Relaxed structures: R-3m RbTbSe2(0001) on R-3m Bi2Te2S(0001)

2 cells of RbTbSe2(0001) on 2 of Bi2Te2S(0001), with [11-20] along [1-210]; the film is strained by +1.1% and +1.1% in the plane and −1.0% along its normal. The learned potential PET-MAD placed the film on the substrate, for up to three pairs of terminations. DFT then relaxed up to 6 Å on each side of the interface, with the rest of the substrate held and the rest of the film rigid, and the same atoms of each slab alone.

The interface (12 Bi, 6 Rb, 6 S, 12 Se, 6 Tb and 12 Te atoms), relaxed in r2SCAN+rVV10:
54
Lattice="4.2592 0 0 0 7.3771 0 0 0 67.2" pbc="T T F"
Te 0.006 0.003 6.953
Te 2.135 3.692 6.953
Bi 2.135 1.235 8.725
Bi 0.005 4.924 8.725
S 0.005 2.462 10.468
S 2.134 6.15 10.468
Bi 0 0 12.192
Bi 2.13 3.689 12.192
Te 2.13 1.23 13.969
Te 0 4.918 13.969
Te 0 2.459 17.148
Te 2.13 6.148 17.148
Bi 0 0 18.925
Bi 2.13 3.689 18.925
S 2.13 1.23 20.656
S 0 4.918 20.656
Bi 0 2.459 22.386
Bi 2.13 6.148 22.386
Te 0 0 24.163
Te 2.13 3.689 24.163
Te 2.13 1.23 27.342
Te 0 4.918 27.342
Bi 0 2.459 29.119
Bi 2.13 6.148 29.119
S 4.259 0.019 30.878
S 2.13 3.683 30.87
Bi 2.128 1.223 32.539
Bi 0 4.918 32.604
Te 4.258 2.444 34.342
Te 2.13 6.173 34.371
Rb 2.127 3.669 37.328
Se 4.255 2.441 39.467
Se 2.125 6.133 39.47
Tb 2.125 1.192 40.977
Tb 4.254 4.923 40.999
Se 2.125 3.664 42.544
Se 4.255 7.373 42.548
Rb 4.254 2.447 44.908
Rb 2.124 6.136 44.908
Se 2.123 1.216 47.275
Se 4.253 4.905 47.275
Tb 2.124 3.677 48.82
Tb 4.254 7.365 48.82
Se 4.255 2.447 50.365
Se 2.125 6.136 50.365
Rb 2.124 1.218 52.732
Rb 4.254 4.906 52.732
Se 2.123 3.675 55.099
Se 4.253 7.364 55.099
Tb 4.251 2.422 56.636
Tb 2.122 6.155 56.655
Se 2.127 1.21 58.169
Se 4.254 4.91 58.184
Rb 2.126 3.652 60.271

The strained slab of R-3m RbTbSe2(0001) alone (6 Rb, 12 Se and 6 Tb atoms), relaxed in r2SCAN+rVV10:
24
Lattice="4.2592 0 0 0 7.3771 0 0 0 36" pbc="T T F"
Rb 2.119 3.706 6.598
Se 4.248 2.452 8.619
Se 2.119 6.157 8.63
Tb 2.119 1.203 10.159
Tb 4.248 4.944 10.183
Se 4.248 0.014 11.717
Se 2.119 3.676 11.709
Rb 4.248 2.459 14.084
Rb 2.119 6.148 14.084
Se 2.118 1.229 16.451
Se 4.247 4.917 16.451
Tb 4.248 0.001 17.997
Tb 2.119 3.689 17.997
Se 4.249 2.459 19.542
Se 2.119 6.148 19.542
Rb 2.119 1.23 21.908
Rb 4.248 4.919 21.908
Se 2.118 3.688 24.276
Se 4.247 7.376 24.276
Tb 4.246 2.435 25.812
Tb 2.117 6.167 25.832
Se 2.122 1.222 27.346
Se 4.248 4.923 27.36
Rb 2.12 3.664 29.447
